Relaxed crystal structures

Zr5AuSb3 (P63/mcm), relaxed in r2SCAN:
{"group": "P6_3/mcm", "cell": {"a": 8.721, "c": 5.887}, "sites": [["Zr", "4d", "1/3", "2/3", 0], ["Zr", "6g", 0.2758, 0, 0.25], ["Au", "2b", 0, 0, 0], ["Sb", "6g", 0.6168, 0, 0.25]]}
